Relaxed surfaces of Be4Zn3Ni5Pd (I4mm)

Miller indices refer to the conventional cell with roughly a = 2.6 Å, c = 38.5 Å. A slab's termination, or an adsorbate's site, needn't be the most stable one. Unless it was free, the lattice is the bulk crystal's, which may come from another functional.

A (001) slab (4 Be, 5 Ni, 1 Pd and 3 Zn atoms), relaxed in r2SCAN with the first 7 atoms held:
13
Lattice="2.6451 0 0 0 2.6451 0 0 0 31.8975" pbc="T T F"
Ni 1.323 1.323 11.654
Be 0 0 12.91
Ni 1.323 1.323 14.207
Be 0 0 15.48
Ni 1.323 1.323 16.754
Be 0 0 18.051
Ni 1.323 1.323 19.303
Be 0 0 7.195
Ni 1.323 1.323 8.247
Zn 0 0 9.974
Zn 0 0 20.991
Pd 1.323 1.323 22.894
Zn 0 0 24.744
